Relaxed surfaces of DyGaO3 (Fddd)

Miller indices refer to the conventional cell with roughly a = 17.7 Å, b = 17.7 Å, c = 12.5 Å. A slab's termination, or an adsorbate's site, needn't be the most stable one. Unless it was free, the lattice is the bulk crystal's, which may come from another functional.

A (110) slab (32 Dy, 32 Ga and 96 O atoms), relaxed in r2SCAN with the first 60 atoms held:
160
Lattice="12.5023 0 0 0 12.515 0 0 0 27.833" pbc="T T F"
O 1.324 2.446 11.997
O 11.451 3.922 12.013
O 5.2 8.594 12.013
O 7.575 10.07 11.997
Ga 1.615 6.16 12.264
Dy 4.741 6.223 12.333
Dy 10.992 6.292 12.333
Ga 7.866 6.355 12.264
Dy 1.624 0.035 12.374
Ga 4.75 0.097 12.443
Ga 3.183 3.129 12.354
Dy 9.434 3.129 12.354
Dy 3.183 9.386 12.354
Ga 9.434 9.386 12.354
Ga 11.002 12.418 12.443
Dy 7.876 12.48 12.374
O 7.416 2.336 12.694
O 5.042 3.812 12.71
O 11.293 8.703 12.71
O 1.165 10.179 12.694
O 3.515 1.308 13.096
O 9.054 5.186 13.073
O 2.803 7.329 13.073
O 9.766 11.207 13.096
O 0.418 5.465 13.455
O 6.669 7.05 13.455
O 12.226 0.683 13.627
O 5.975 11.832 13.627
Ga 6.248 3.032 13.913
Dy 0.107 3.094 13.92
Dy 6.358 9.421 13.92
Ga 12.499 9.483 13.913
O 2.506 3.478 14.255
O 8.757 9.037 14.255
O 10.266 2.78 14.356
O 4.015 9.735 14.356
O 4.348 5.909 14.684
O 10.599 6.606 14.684
O 8.254 0.349 14.767
O 2.003 12.166 14.767
O 7.078 4.201 15.085
O 0.827 8.314 15.085
O 5.617 1.821 15.16
O 11.868 10.694 15.16
Ga 0.115 0 15.479
Ga 6.366 0 15.479
Ga 9.491 1.54 15.479
Dy 3.24 1.564 15.479
Ga 3.24 4.669 15.479
Dy 9.491 4.693 15.479
Dy 0.115 6.258 15.479
Dy 6.366 6.258 15.479
Dy 3.24 7.822 15.479
Ga 9.491 7.846 15.479
Ga 3.24 10.975 15.479
Dy 9.491 10.951 15.479
O 0.863 1.821 15.797
O 7.114 10.694 15.797
O 11.905 4.201 15.872
O 5.653 8.314 15.872
Dy 12.467 3.393 7.968
O 10.277 3.543 7.977
O 4.026 8.972 7.977
Dy 6.216 9.122 7.968
O 2.117 2.823 8.16
O 8.368 9.692 8.16
O 4.089 0.252 8.459
O 10.34 12.263 8.459
O 8.149 6.014 8.641
O 1.898 6.501 8.641
O 7.192 1.92 8.897
O 0.941 10.595 8.897
O 5.44 4.497 8.99
O 11.691 8.018 8.99
Ga 9.401 4.72 9.102
Ga 3.15 7.795 9.102
Dy 6.16 0.122 9.201
Ga 3.025 1.576 9.209
Ga 9.276 10.939 9.209
Dy 12.411 12.393 9.201
Dy 9.303 1.602 9.288
Dy 3.227 4.678 9.347
Dy 9.478 7.837 9.347
Dy 3.052 10.913 9.288
Ga 6.364 6.034 9.433
Ga 0.113 6.481 9.433
O 11.947 2.067 9.537
O 5.696 10.448 9.537
O 0.564 4.583 9.607
O 6.815 7.932 9.607
O 10.613 5.877 9.96
O 4.362 6.638 9.96
O 1.914 0.378 10.058
O 8.165 12.137 10.058
O 8.676 3.546 10.339
O 2.424 8.969 10.339
O 3.842 2.737 10.448
O 10.093 9.778 10.448
Dy 6.293 3.131 10.599
Dy 0.041 9.384 10.599
Ga 0.127 3.22 10.838
Ga 6.379 9.295 10.838
O 5.908 0.771 11.197
O 6.662 5.48 11.202
O 0.411 7.035 11.202
O 12.159 11.744 11.197
O 9.831 1.083 11.601
O 2.823 4.935 11.59
O 9.075 7.58 11.59
O 3.58 11.432 11.601
O 10.703 0.291 16.131
O 4.451 12.224 16.131
O 2.172 5.973 16.288
O 8.423 6.542 16.288
O 4.014 3.472 16.623
O 10.265 9.043 16.623
O 8.803 2.803 16.702
O 2.552 9.712 16.702
Dy 6.48 2.97 16.994
Dy 0.229 9.545 16.994
Ga 0.2 2.999 17.099
Ga 6.451 9.516 17.099
O 6.805 0.718 17.282
O 0.554 11.797 17.282
O 6.03 5.406 17.492
O 12.281 7.109 17.492
O 2.84 1.429 17.991
O 9.091 11.086 17.991
O 11.503 2.165 18.133
O 1.407 3.966 18.094
O 9.94 5.114 18.083
O 3.688 7.401 18.083
O 7.658 8.549 18.094
O 5.252 10.351 18.133
Ga 3.199 3.254 18.353
Ga 9.45 9.261 18.353
Dy 1.725 6.194 18.55
Dy 7.976 6.321 18.55
Dy 4.911 0.035 18.561
Dy 11.162 12.48 18.561
Ga 1.653 0.12 18.746
Dy 9.626 2.962 18.74
Ga 4.779 6.099 18.677
Ga 11.03 6.416 18.677
Dy 3.375 9.553 18.74
Ga 7.904 12.395 18.746
O 5.073 2.724 19.001
O 11.324 9.791 19.001
O 7.662 3.881 19.107
O 1.41 8.634 19.107
O 9.291 0.943 19.289
O 3.472 4.921 19.254
O 9.723 7.594 19.254
O 3.04 11.572 19.289
Ga 6.005 4.066 19.766
Ga 12.256 8.449 19.766
O 0.283 0.236 19.862
O 6.534 12.279 19.862
O 6.032 5.88 20.075
O 12.283 6.635 20.075

A (111) slab (32 Dy, 32 Ga and 96 O atoms), relaxed in r2SCAN with the first 94 atoms held:
160
Lattice="10.7647 0 0 3.6375 10.2718 0 0 0 34.2292" pbc="T T F"
O 11.844 6.8 12.132
O 4.676 8.259 12.139
O 12.741 9.21 12.202
O 3.796 5.767 12.275
Dy 10.04 3.023 12.436
O 7.475 9.745 12.429
Dy 2.887 1.734 12.463
O 9.179 5.363 12.506
Ga 10.066 6.989 12.502
Ga 6.491 8.169 12.453
O 1.481 3.61 12.994
O 0.709 1.08 13.062
O 9.985 10.258 13.143
O 6.462 4.714 13.322
Dy 6.428 2.344 13.532
Ga 11.772 9.995 13.536
Dy 2.905 7.508 13.581
Ga 4.683 4.937 13.673
O 8.606 1.496 13.79
O 4.241 3.139 13.959
O 9.686 7.492 14.24
O 6.891 7.553 14.161
O 10.059 3.978 14.582
Dy 8.295 9.421 14.647
Ga 1.181 0.397 14.718
O 2.968 0.87 14.691
Ga 11.873 4.295 14.664
Dy 8.287 5.601 14.669
O 12.236 8.827 14.925
O 12.273 6.078 15.003
O 4.304 6.177 14.991
O 4.354 8.879 15.017
O 7.359 3.548 15.434
O 5.478 1.223 15.496
Ga 3.785 2.348 15.753
Dy 9.168 2.348 15.753
Ga 5.604 7.484 15.753
Ga 10.986 7.484 15.753
O 2.093 3.472 16.009
O 10.976 1.147 16.072
O 6.854 6.088 16.488
O 6.904 8.79 16.514
O 9.7 8.89 16.503
O 9.737 6.141 16.58
Ga 6.462 0.401 16.841
O 4.602 3.826 16.814
Ga 6.389 4.298 16.787
Dy 13.685 9.366 16.836
O 8.277 0.717 16.923
Dy 2.913 5.547 16.858
O 4.318 7.414 17.345
O 12.287 7.475 17.265
O 3.33 1.556 17.546
O 9.729 3.2 17.715
Ga 6.525 10.03 17.832
Dy 8.303 7.46 17.924
Dy 1.142 2.352 17.973
Ga 10.201 4.973 17.969
O 4.746 10.253 18.183
O 6.861 3.615 18.443
O 11.988 4.709 18.362
O 6.09 1.085 18.512
Dy 4.683 2.961 19.042
Ga 11.907 7.979 19.003
O 12.794 9.605 18.999
Dy 8.295 1.673 19.069
O 3.733 5.223 19.076
Ga 4.717 6.799 19.052
O 7.412 9.2 19.23
O 9.232 5.757 19.303
O 6.532 6.709 19.366
O 10.129 8.168 19.373
O 10.501 1.854 19.859
O 2.496 2.925 19.944
Ga 2.04 4.872 20.175
Dy 7.423 4.872 20.175
Dy 3.859 10.008 20.175
Dy 9.242 10.008 20.175
O 12.35 6.818 20.405
O 4.345 7.889 20.491
O 4.717 1.576 20.976
O 8.314 3.035 20.983
O 5.614 3.986 21.046
O 7.434 0.543 21.119
Ga 2.939 1.765 21.347
Ga 10.128 2.945 21.297
O 11.113 4.521 21.273
Dy 10.162 6.782 21.308
Dy 6.55 8.071 21.28
O 2.052 0.139 21.35
O 8.756 8.658 21.838
O 7.984 6.128 21.906
O 2.857 5.034 21.987
O 13.737 9.762 22.166
O 10.804 3.912 7.785
O 2.305 1.298 7.875
Ga 10.197 5.124 8.933
O 10.565 6.968 8.911
Dy 11.642 2.49 9.015
Ga 3.081 0.463 9.174
O 8.404 5.43 9.305
Dy 8.565 7.62 9.393
O 8.178 9.816 9.549
O 3.385 8.687 9.69
O 2.512 6.246 9.752
O 5.481 4.699 10.022
Dy 12.06 8.057 10.145
O 7.148 0.02 10.22
O 9.914 1.563 10.342
Dy 4.458 6.854 10.314
O 2.864 3.127 10.402
Ga 4.641 3.224 10.403
Ga 8.138 1.42 10.52
O 10.794 4.112 10.534
O 2.037 0.697 10.637
O 6.838 7.166 10.897
Dy 7.392 4.996 11.159
O 9.583 8.178 11.208
Dy 1.893 4.955 11.286
Dy 3.821 10.056 11.258
Ga 9.139 10.067 11.325
O 5.088 1.823 11.501
O 7.781 2.832 11.583
Dy 6.542 2.293 22.365
Ga 4.711 4.872 22.356
Dy 3.035 7.401 22.387
Ga 11.948 9.926 22.453
O 11.56 8.135 22.712
O 5.158 6.589 22.757
O 2.568 2.158 23.135
O 10.508 2.463 23.086
Dy 11.997 4.239 23.427
Dy 1.036 0.264 23.495
Ga 8.358 9.331 23.537
Ga 8.397 5.51 23.648
O 6.546 9.037 23.649
O 5.127 0.868 23.729
O 7.847 0.888 23.714
O 5.158 3.665 23.693
O 10.243 5.95 23.676
O 8.013 3.65 23.766
O 3.845 8.486 24.093
Ga 9.121 2.064 24.533
Ga 3.978 2.381 24.5
O 12.719 6.239 24.502
Ga 11.112 7.613 24.507
O 9.537 8.678 24.787
O 7.344 6.007 25.034
O 10.38 0.768 25.119
Dy 5.589 7.485 25.086
O 2.592 3.634 25.161
Ga 3.15 5.303 25.526
Dy 6.622 0.492 25.552
Dy 6.512 3.962 25.566
O 11.975 8.884 25.649
Ga 13.803 9.22 25.708
O 5.146 2.168 25.943
O 7.934 2.247 25.985
O 4.811 5.543 25.985
O 4.484 8.608 26.582

A (131) slab (48 Dy, 48 Ga and 144 O atoms), relaxed in r2SCAN with the first 119 atoms held:
240
Lattice="10.8969 0 0 0.1167 17.6895 0 0 0 31.0332" pbc="T T F"
Ga 2.797 5.575 11.948
O 5.07 13.587 11.887
O 3.226 1.877 12.02
Dy 8.182 3.402 11.957
Dy 2.841 14.437 11.958
Ga 8.273 12.298 12.069
O 8.689 15.763 12.101
O 4.611 5.239 12.17
O 10.115 12.599 12.225
O 5.451 17.528 12.406
O 0.038 0.386 12.485
O 5.933 2.981 12.649
O 7.72 8.046 12.743
O 0.611 14.931 12.653
O 5.148 8.116 12.783
O 10.593 9.727 12.768
O 2.338 9.862 12.769
O 2.873 16.665 12.815
O 8.11 1.25 12.901
O 7.19 5.327 13.122
O 1.783 12.582 13.08
Ga 6.281 1.25 13.195
Dy 0.986 7.817 13.227
Ga 1.058 16.645 13.217
Dy 6.443 10.056 13.256
O 1.049 2.543 13.638
O 1.893 5.675 13.552
O 7.231 12.288 13.596
O 6.463 15.144 13.676
Ga 2.878 2.29 13.788
Dy 0.058 4.508 13.861
Ga 5.507 4.508 13.861
Ga 8.136 6.725 13.934
Ga 2.825 11.273 13.866
Ga 0.117 13.352 13.861
Ga 5.565 13.352 13.861
Ga 8.306 15.432 13.855
O 4.667 11.561 14.046
O 9.965 6.473 14.083
O 3.899 14.417 14.126
O 9.121 3.341 14.169
Dy 10.028 1.198 14.495
Ga 4.733 7.766 14.527
Ga 10.072 10.06 14.505
Dy 4.687 16.649 14.466
O 3.824 3.688 14.6
O 9.348 14.123 14.642
O 2.904 7.765 14.82
O 5.865 0.899 14.938
O 8.258 10.04 14.907
O 3.293 0.969 14.978
O 8.792 16.842 14.953
O 0.538 16.978 14.953
O 5.081 6.034 15.072
O 10.519 11.774 15.068
O 0.079 8.629 15.236
O 5.679 9.177 15.316
O 1.015 14.106 15.496
O 6.403 3.777 15.551
O 2.441 10.942 15.621
O 7.788 7.138 15.702
Ga 2.857 14.407 15.653
Ga 8.217 3.441 15.773
Dy 2.831 5.613 15.764
Dy 8.289 12.268 15.763
O 6.06 13.118 15.834
O 0.586 4.85 15.963
O 3.343 16.07 16.307
Dy 1.855 0.114 16.397
Dy 7.303 0.114 16.397
O 8.738 1.777 16.371
Dy 4.588 2.364 16.406
Dy 10.037 6.757 16.417
Dy 1.913 8.958 16.397
Ga 7.362 8.958 16.397
Dy 4.687 11.16 16.378
Dy 10.135 15.553 16.388
O 5.986 16.14 16.423
O 0.483 1.846 16.488
O 3.241 13.067 16.832
O 8.664 4.799 16.96
Dy 6.434 5.649 17.031
Dy 0.995 12.304 17.03
Ga 6.507 14.476 17.022
Ga 0.97 3.51 17.142
O 6.936 10.779 17.093
O 1.386 6.975 17.174
O 8.321 14.14 17.244
O 2.812 3.811 17.299
O 9.045 8.74 17.479
O 3.748 9.287 17.559
O 4.205 6.143 17.727
O 9.643 11.883 17.722
O 3.289 0.939 17.841
O 5.932 1.074 17.842
O 0.533 16.948 17.817
O 6.466 7.877 17.888
O 8.858 17.018 17.857
O 0.923 10.152 17.975
O 5.376 3.794 18.153
O 10.9 14.229 18.195
Dy 10.037 1.268 18.329
Ga 4.652 7.857 18.29
Ga 9.991 10.151 18.268
Dy 4.696 16.719 18.3
O 5.603 14.576 18.625
O 10.824 3.5 18.669
O 10.057 6.356 18.749
O 4.759 11.444 18.711
Ga 6.418 2.485 18.94
Ga 3.71 4.564 18.934
Ga 9.159 4.564 18.934
Ga 1.002 6.644 18.928
Ga 6.588 11.192 18.861
Dy 3.768 13.409 18.934
Ga 9.217 13.409 18.934
Ga 0.949 15.627 19.007
O 8.26 2.773 19.119
O 2.778 15.374 19.157
O 6.781 0.498 7.606
O 1.387 17.352 7.709
O 9.604 0.851 7.83
O 4.06 17.092 7.798
O 8.805 3.826 8.087
O 3.335 14.084 8.085
Dy 8.543 16.838 8.141
Dy 2.801 1.135 8.285
O 8.298 11.271 8.409
O 9.036 14.625 8.52
Ga 9.862 2.423 8.645
O 2.746 6.234 8.566
Dy 7.308 13.373 8.614
O 3.397 3.36 8.666
Ga 4.307 15.551 8.673
O 0.809 2.753 8.948
Ga 4.463 6.376 8.907
Ga 9.997 11.227 8.87
Ga 1.857 4.379 9.006
O 6.076 15.064 8.971
Ga 7.399 4.227 9.081
O 0.368 5.591 9.121
O 5.631 11.962 9.096
Ga 2.031 13.454 9.096
Ga 6.259 0.972 9.237
O 5.783 5.226 9.342
O 0.361 12.461 9.328
Ga 1.091 16.685 9.338
Dy 1.195 7.703 9.555
Dy 6.684 10.063 9.581
O 4.967 7.893 9.748
O 10.481 9.731 9.721
O 10.224 16.602 9.844
O 4.544 1.109 9.917
O 6.719 2.738 9.999
O 7.595 8.152 9.994
O 2.149 9.621 9.989
O 1.392 14.928 10.048
O 7.378 17.319 10.12
O 1.957 0.334 10.286
O 9.556 2.105 10.54
O 8.211 5.247 10.51
Ga 10.094 5.468 10.505
Dy 4.507 3.249 10.648
Ga 4.724 12.259 10.631
O 2.847 12.522 10.556
Dy 9.995 14.512 10.576
O 4.121 15.91 10.608
O 7.833 13.517 10.753
O 2.269 4.189 10.908
Dy 0.906 2.228 11.248
O 10.635 7.151 11.243
Dy 6.366 15.539 11.192
Ga 3.63 0.02 11.312
Dy 9.051 0.104 11.299
Dy 6.467 6.721 11.264
Dy 9.181 8.79 11.266
Dy 3.744 8.995 11.25
O 5.243 10.585 11.345
Dy 1.05 11.074 11.292
O 2.368 7.254 11.384
O 7.887 10.611 11.43
O 10.392 4.204 11.791
O 7.518 5.582 19.297
O 1.946 12.233 19.354
Ga 2.805 1.277 19.544
Dy 8.194 7.818 19.526
Dy 2.778 10.112 19.578
Ga 8.374 16.714 19.558
O 7.543 12.537 19.736
O 2.024 5.349 19.76
O 0.992 1.287 19.938
O 1.561 8.11 19.984
O 7.03 9.81 20.033
O 8.79 14.955 20.03
O 6.581 16.716 19.983
O 3.266 3.001 20.055
O 4.225 8.216 20.096
O 9.678 9.703 20.065
O 9.171 0.38 20.432
O 3.841 17.618 20.375
O 4.591 5.28 20.644
O 6.027 2.005 20.672
O 10.027 12.725 20.745
O 0.56 16.24 20.686
Dy 0.91 3.34 20.832
Ga 6.513 5.531 20.876
Dy 6.478 14.689 20.883
O 9.753 4.468 20.973
Ga 1.021 12.403 20.963
O 4.641 13.38 21.059
Dy 2.962 6.714 21.168
Dy 8.46 11.197 21.17
O 6.663 7.274 21.284
Ga 0.023 0.301 21.546
Dy 8.305 2.436 21.487
Dy 0.23 8.789 21.538
O 3.927 10.45 21.537
O 1.129 10.68 21.523
Dy 2.821 15.831 21.484
O 9.307 7.538 21.553
Dy 5.681 9.087 21.57
Dy 5.516 0.091 21.771
Dy 4.687 3.308 21.832
Ga 10.187 6.009 21.773
Dy 10.19 14.848 21.789
Ga 4.952 11.866 21.867
O 1.393 13.964 21.855
O 10.433 2.058 22.023
O 6.799 4.155 22.027
O 4.911 15.785 22.066
O 0.959 6.63 22.222
O 6.56 11.161 22.379
O 1.756 0.005 22.518
O 2.35 3.25 22.58
O 7.962 15.285 22.56
O 7.427 0.77 22.82
O 10.242 16.816 22.921
Ga 2.577 1.51 22.95
Ga 8.475 16.975 22.954
O 4.372 1.472 23.063
